Relaxed structures: Pna21 ZnSiN2(010) on Pnna GeAsSe(001)

2 cells of ZnSiN2(010) on 1 of GeAsSe(001), with [100] along [100]; the film is strained by +1.5% and −2.6% in the plane and +0.7% along its normal. The learned potential PET-MAD placed the film on the substrate, for up to three pairs of terminations. DFT then relaxed up to 6 Å on each side of the interface, with the rest of the substrate held and the rest of the film rigid, and the same atoms of each slab alone.

The interface (16 As, 16 Ge, 48 N, 16 Se, 24 Si and 24 Zn atoms), relaxed in r2SCAN+rVV10:
144
Lattice="5.0911 0 0 0 10.1889 0 0 0 53.76" pbc="T T F"
Se 4.739 1.583 6.522
Se 2.9 8.609 6.52
As 2.148 4.232 6.798
As 0.402 5.965 6.796
Ge 3.823 0 8.004
Ge 1.03 2.556 8.196
Ge 1.521 7.64 8.198
Ge 3.821 5.096 8.401
As 2.145 0.879 9.597
As 0.406 9.315 9.602
Se 4.718 3.491 9.876
Se 2.925 6.698 9.876
Se 2.181 3.502 12.499
Se 0.365 6.687 12.499
As 4.691 0.873 12.734
As 2.945 9.316 12.734
Ge 1.273 5.094 13.985
Ge 3.595 2.547 14.16
Ge 4.041 7.642 14.16
Ge 1.273 0 14.336
As 4.691 4.222 15.587
As 2.945 5.967 15.587
Se 2.181 1.592 15.822
Se 0.365 8.597 15.822
Se 4.726 1.592 18.421
Se 2.91 8.597 18.421
As 2.146 4.222 18.656
As 0.4 5.967 18.656
Ge 3.818 0 19.907
Ge 1.05 2.547 20.082
Ge 1.496 7.642 20.082
Ge 3.818 5.094 20.258
As 2.146 0.873 21.508
As 0.4 9.316 21.508
Se 4.726 3.502 21.743
Se 2.91 6.687 21.743
Se 2.227 3.486 24.314
Se 0.319 6.748 24.314
As 4.723 0.883 24.666
As 2.979 9.348 24.681
Ge 1.303 5.136 25.723
Ge 3.569 2.534 26.059
Ge 4.078 7.659 26.073
Ge 1.289 10.182 26.263
As 4.734 4.267 27.307
As 2.936 5.949 27.393
Se 1.917 1.815 27.676
Se 0.634 8.39 27.685
N 4.814 1.309 29.543
N 4.842 6.4 29.616
Zn 4.771 9.576 29.735
Zn 4.827 4.461 29.849
Si 3.313 1.881 29.937
N 3.02 8.618 29.946
N 3.043 3.545 29.98
Si 3.342 6.977 30.014
N 2.437 1 31.12
N 2.44 6.09 31.156
Zn 0.607 1.821 31.265
Si 2.351 4.343 31.325
Zn 0.639 6.955 31.316
Si 2.336 9.445 31.293
N 0.705 3.86 31.506
N 0.683 8.979 31.473
N 3.229 8.98 32.733
N 3.24 3.879 32.757
Zn 3.135 1.828 32.898
Si 4.897 4.369 32.914
Zn 3.145 6.937 32.924
Si 4.889 9.471 32.892
N 4.994 1.025 33.056
N 4.997 6.114 33.063
N 0.454 3.566 34.307
N 0.444 8.663 34.291
Si 0.546 1.821 34.454
Zn 2.308 4.38 34.486
Si 0.545 6.921 34.458
Zn 2.304 9.475 34.477
N 2.199 1.329 34.631
N 2.198 6.425 34.635
N 4.743 1.327 35.868
N 4.743 6.422 35.868
Si 3.093 1.824 36.044
Zn 4.853 4.377 36.03
Si 3.093 6.919 36.044
Zn 4.853 9.471 36.03
N 3 3.569 36.211
N 3 8.664 36.211
N 2.45 1.021 37.44
N 2.45 6.115 37.44
Zn 0.586 1.827 37.617
Si 2.35 4.37 37.606
Zn 0.586 6.921 37.617
Si 2.35 9.464 37.606
N 0.697 3.874 37.776
N 0.697 8.969 37.776
N 3.241 3.873 39.019
N 3.241 8.967 39.019
Zn 3.132 1.826 39.176
Si 4.894 4.37 39.188
Zn 3.132 6.92 39.176
Si 4.894 9.464 39.188
N 4.997 1.021 39.352
N 4.997 6.116 39.352
N 0.454 3.571 40.584
N 0.454 8.665 40.584
Si 0.547 1.825 40.749
Si 0.547 6.919 40.749
Zn 2.308 4.377 40.765
Zn 2.308 9.472 40.765
N 2.198 1.329 40.923
N 2.198 6.423 40.923
N 4.743 1.327 42.158
N 4.743 6.422 42.158
Si 3.092 1.826 42.336
Zn 4.851 4.38 42.309
Si 3.092 6.921 42.336
Zn 4.851 9.474 42.309
N 2.995 3.571 42.492
N 2.995 8.665 42.492
N 2.453 1.027 43.736
N 2.453 6.122 43.736
Zn 0.598 1.836 43.862
Si 2.353 4.375 43.886
Zn 0.598 6.93 43.862
Si 2.353 9.47 43.886
N 0.693 3.882 44.044
N 0.693 8.976 44.044
N 3.242 3.87 45.302
N 3.242 8.965 45.302
Zn 3.175 1.839 45.535
Si 4.886 4.349 45.477
Zn 3.175 6.933 45.535
Si 4.886 9.444 45.477
N 4.978 1.004 45.642
N 4.978 6.099 45.642
Si 0.829 1.909 46.734
Si 0.829 7.004 46.734
N 0.49 3.539 46.827
N 0.49 8.634 46.827
Zn 2.199 4.517 46.957
Zn 2.199 9.611 46.957
N 2.261 1.296 47.256
N 2.261 6.391 47.256

The strained slab of Pna21 ZnSiN2(010) alone (48 N, 24 Si and 24 Zn atoms), relaxed in r2SCAN+rVV10:
96
Lattice="5.0911 0 0 0 10.1889 0 0 0 30.72" pbc="T T F"
N 4.81 1.302 6.492
N 4.81 6.396 6.492
Zn 4.751 4.515 6.795
Zn 4.751 9.609 6.795
N 3.034 3.538 6.924
N 3.034 8.633 6.924
Si 3.37 1.907 7.001
Si 3.37 7.001 7.001
N 2.428 1.002 8.105
N 2.428 6.097 8.105
Zn 0.621 1.839 8.223
Zn 0.621 6.933 8.223
Si 2.336 4.347 8.271
Si 2.336 9.441 8.271
N 0.689 3.867 8.451
N 0.689 8.962 8.451
N 3.229 3.883 9.709
N 3.229 8.977 9.709
Zn 3.134 1.835 9.887
Si 4.889 4.372 9.868
Zn 3.134 6.929 9.887
Si 4.889 9.466 9.868
N 4.991 1.022 10.018
N 4.991 6.116 10.018
N 0.444 3.566 11.262
N 0.444 8.66 11.262
Si 0.539 1.821 11.417
Zn 2.301 4.379 11.446
Si 0.539 6.916 11.417
Zn 2.301 9.473 11.446
N 2.191 1.327 11.598
N 2.191 6.422 11.598
N 4.738 1.327 12.832
N 4.738 6.421 12.832
Si 3.087 1.823 13.007
Zn 4.848 4.376 12.993
Si 3.087 6.918 13.007
Zn 4.848 9.47 12.993
N 2.994 3.568 13.174
N 2.994 8.663 13.174
N 2.444 1.02 14.403
N 2.444 6.114 14.403
Zn 0.58 1.826 14.581
Si 2.344 4.369 14.569
Zn 0.58 6.92 14.581
Si 2.344 9.463 14.569
N 0.691 3.873 14.739
N 0.691 8.968 14.739
N 3.236 3.872 15.982
N 3.236 8.966 15.982
Zn 3.126 1.825 16.14
Zn 3.126 6.92 16.14
Si 4.888 4.369 16.152
Si 4.888 9.463 16.152
N 4.991 1.02 16.316
N 4.991 6.115 16.316
N 0.449 3.57 17.547
N 0.449 8.664 17.547
Si 0.542 1.824 17.712
Zn 2.302 4.376 17.728
Si 0.542 6.918 17.712
Zn 2.302 9.471 17.728
N 2.193 1.328 17.887
N 2.193 6.422 17.887
N 4.738 1.327 19.122
N 4.738 6.421 19.122
Si 3.087 1.825 19.299
Zn 4.846 4.379 19.272
Si 3.087 6.92 19.299
Zn 4.846 9.473 19.272
N 2.99 3.57 19.455
N 2.99 8.665 19.455
N 2.447 1.026 20.699
N 2.447 6.121 20.699
Zn 0.592 1.835 20.825
Si 2.347 4.375 20.85
Zn 0.592 6.929 20.825
Si 2.347 9.469 20.85
N 0.687 3.881 21.008
N 0.687 8.975 21.008
N 3.236 3.87 22.265
N 3.236 8.964 22.265
Si 4.881 4.348 22.44
Si 4.881 9.443 22.44
Zn 3.169 1.838 22.498
Zn 3.169 6.932 22.498
N 4.972 1.003 22.605
N 4.972 6.098 22.605
Si 0.823 1.908 23.697
Si 0.823 7.003 23.697
N 0.484 3.539 23.79
N 0.484 8.633 23.79
Zn 2.193 4.516 23.92
Zn 2.193 9.61 23.92
N 2.256 1.295 24.219
N 2.256 6.39 24.219

The interface (16 As, 16 Ge, 48 N, 16 Se, 24 Si and 24 Zn atoms), relaxed in r2SCAN+rVV10:
144
Lattice="5.0911 0 0 0 10.1889 0 0 0 53.76" pbc="T T F"
Se 4.739 1.583 6.564
Se 2.9 8.609 6.561
As 2.148 4.232 6.839
As 0.402 5.965 6.838
Ge 3.823 0 8.046
Ge 1.03 2.556 8.238
Ge 1.521 7.64 8.239
Ge 3.821 5.096 8.442
As 2.145 0.879 9.638
As 0.406 9.315 9.643
Se 4.718 3.491 9.917
Se 2.925 6.698 9.917
Se 2.181 3.502 12.54
Se 0.365 6.687 12.54
As 4.691 0.873 12.775
As 2.945 9.316 12.775
Ge 1.273 5.094 14.026
Ge 3.595 2.547 14.202
Ge 4.041 7.642 14.202
Ge 1.273 0 14.377
As 4.691 4.222 15.628
As 2.945 5.967 15.628
Se 2.181 1.592 15.863
Se 0.365 8.597 15.863
Se 4.726 1.592 18.462
Se 2.91 8.597 18.462
As 2.146 4.222 18.697
As 0.4 5.967 18.697
Ge 3.818 0 19.948
Ge 1.05 2.547 20.123
Ge 1.496 7.642 20.123
Ge 3.818 5.094 20.299
As 2.146 0.873 21.55
As 0.4 9.316 21.55
Se 4.726 3.502 21.785
Se 2.91 6.687 21.785
Se 2.219 3.504 24.302
Se 0.311 6.742 24.395
As 4.657 0.812 24.703
As 2.907 9.285 24.764
Ge 1.3 5.101 25.772
Ge 3.509 2.497 26.055
Ge 4.027 7.599 26.144
Ge 1.219 10.167 26.33
As 4.729 4.186 27.344
As 2.928 5.87 27.459
Se 1.855 1.808 27.679
Se 0.593 8.374 27.77
N 4.977 1.019 29.541
N 4.971 6.15 29.628
Zn 3.267 1.866 29.819
N 3.21 3.837 29.948
Si 4.745 4.538 29.949
Zn 3.223 6.987 29.875
N 3.189 8.932 29.897
Si 4.749 9.598 29.862
N 0.673 3.826 31.12
N 0.659 8.947 31.116
Zn 0.585 1.789 31.228
Si 2.312 4.346 31.319
Zn 0.589 6.935 31.289
Si 2.312 9.449 31.289
N 2.426 0.999 31.48
N 2.41 6.087 31.503
N 2.945 3.546 32.733
N 2.944 8.641 32.713
Si 3.065 1.798 32.881
Zn 4.803 4.353 32.915
Si 3.062 6.899 32.892
Zn 4.806 9.457 32.897
N 4.724 1.313 33.038
N 4.718 6.401 33.051
N 2.172 1.302 34.295
N 2.17 6.402 34.302
Zn 2.273 9.45 34.445
Si 0.517 1.797 34.455
Zn 2.271 4.357 34.456
Si 0.515 6.897 34.462
N 0.414 3.543 34.626
N 0.411 8.641 34.622
N 4.96 0.999 35.856
N 4.96 6.093 35.856
Zn 3.095 1.805 36.034
Si 4.859 4.348 36.022
Zn 3.095 6.899 36.034
Si 4.859 9.442 36.022
N 3.207 3.852 36.192
N 3.207 8.947 36.192
N 0.66 3.851 37.435
N 0.66 8.945 37.435
Zn 0.55 1.804 37.593
Si 2.312 4.348 37.605
Zn 0.55 6.899 37.593
Si 2.312 9.442 37.605
N 2.415 0.999 37.769
N 2.415 6.094 37.769
N 2.964 3.549 39
N 2.964 8.643 39
Si 3.057 1.803 39.165
Zn 4.817 4.355 39.181
Si 3.057 6.897 39.165
Zn 4.817 9.45 39.181
N 4.708 1.307 39.34
N 4.708 6.401 39.34
N 2.162 1.305 40.575
N 2.162 6.4 40.575
Si 0.511 1.802 40.75
Zn 2.272 4.355 40.736
Si 0.511 6.897 40.75
Zn 2.272 9.449 40.736
N 0.418 3.547 40.917
N 0.418 8.642 40.917
N 4.96 0.999 42.146
N 4.96 6.093 42.146
Zn 3.101 1.811 42.312
Si 4.86 4.348 42.313
Zn 3.101 6.905 42.312
Si 4.86 9.442 42.313
N 3.206 3.854 42.471
N 3.206 8.948 42.471
N 0.654 3.86 43.731
N 0.654 8.954 43.731
Zn 0.575 1.816 43.838
Zn 0.575 6.911 43.838
Si 2.312 4.351 43.882
Si 2.312 9.445 43.882
N 2.434 1.004 44.044
N 2.434 6.099 44.044
N 2.956 3.55 45.283
N 2.956 8.644 45.283
Si 3.07 1.809 45.461
Zn 4.775 4.366 45.536
Si 3.07 6.903 45.461
Zn 4.775 9.46 45.536
N 4.714 1.291 45.631
N 4.714 6.385 45.631
Si 0.681 2.038 46.74
Si 0.681 7.132 46.74
N 2.181 1.293 46.849
N 2.181 6.387 46.849
Zn 2.065 4.471 46.912
Zn 2.065 9.565 46.912
N 0.407 3.576 47.215
N 0.407 8.671 47.215

The strained slab of Pna21 ZnSiN2(010) alone (48 N, 24 Si and 24 Zn atoms), relaxed in r2SCAN+rVV10:
96
Lattice="5.0911 0 0 0 10.1889 0 0 0 30.72" pbc="T T F"
N 4.965 1.033 6.53
N 4.965 6.127 6.529
Zn 3.288 1.908 6.818
Zn 3.288 7.003 6.818
N 3.196 3.835 6.888
N 3.196 8.93 6.888
Si 4.695 4.582 6.986
Si 4.695 9.676 6.986
N 0.658 3.836 8.106
N 0.658 8.931 8.106
Zn 0.597 1.814 8.206
Zn 0.597 6.909 8.206
Si 2.304 4.349 8.273
Si 2.304 9.443 8.274
N 2.418 0.993 8.461
N 2.418 6.087 8.461
N 2.939 3.544 9.694
N 2.939 8.638 9.694
Si 3.062 1.798 9.858
Zn 4.795 4.356 9.903
Si 3.062 6.892 9.858
Zn 4.795 9.45 9.903
N 4.72 1.307 10.014
N 4.72 6.402 10.014
N 2.169 1.301 11.271
N 2.169 6.395 11.271
Si 0.514 1.794 11.43
Zn 2.27 4.353 11.425
Si 0.514 6.888 11.43
Zn 2.27 9.447 11.425
N 0.413 3.539 11.601
N 0.413 8.633 11.601
N 4.958 0.995 12.83
N 4.958 6.089 12.83
Zn 3.094 1.801 13.008
Si 4.858 4.344 12.996
Zn 3.094 6.896 13.008
Si 4.858 9.438 12.996
N 3.205 3.848 13.166
N 3.205 8.943 13.166
N 0.658 3.847 14.409
N 0.658 8.941 14.409
Zn 0.548 1.8 14.567
Si 2.311 4.344 14.579
Zn 0.548 6.895 14.567
Si 2.311 9.438 14.579
N 2.413 0.995 14.743
N 2.413 6.09 14.743
N 2.962 3.545 15.974
N 2.962 8.639 15.974
Si 3.055 1.799 16.14
Si 3.055 6.893 16.14
Zn 4.816 4.351 16.156
Zn 4.816 9.446 16.156
N 4.706 1.303 16.314
N 4.706 6.397 16.314
N 2.16 1.302 17.549
N 2.16 6.396 17.549
Si 0.509 1.798 17.724
Zn 2.27 4.351 17.71
Si 0.509 6.893 17.724
Zn 2.27 9.445 17.71
N 0.417 3.543 17.891
N 0.417 8.638 17.891
N 4.958 0.995 19.12
N 4.958 6.089 19.12
Zn 3.099 1.807 19.286
Si 4.858 4.344 19.287
Zn 3.099 6.901 19.286
Si 4.858 9.438 19.287
N 3.204 3.85 19.445
N 3.204 8.944 19.445
N 0.653 3.856 20.705
N 0.653 8.95 20.705
Zn 0.574 1.812 20.812
Zn 0.574 6.907 20.812
Si 2.311 4.347 20.856
Si 2.311 9.442 20.856
N 2.432 1.001 21.018
N 2.432 6.095 21.018
N 2.954 3.546 22.257
N 2.954 8.64 22.257
Si 3.068 1.805 22.435
Si 3.068 6.9 22.435
Zn 4.773 4.362 22.51
Zn 4.773 9.457 22.51
N 4.712 1.287 22.605
N 4.712 6.381 22.605
Si 0.679 2.034 23.714
Si 0.679 7.128 23.714
N 2.18 1.289 23.823
N 2.18 6.383 23.823
Zn 2.063 4.467 23.886
Zn 2.063 9.561 23.886
N 0.405 3.572 24.189
N 0.405 8.667 24.189
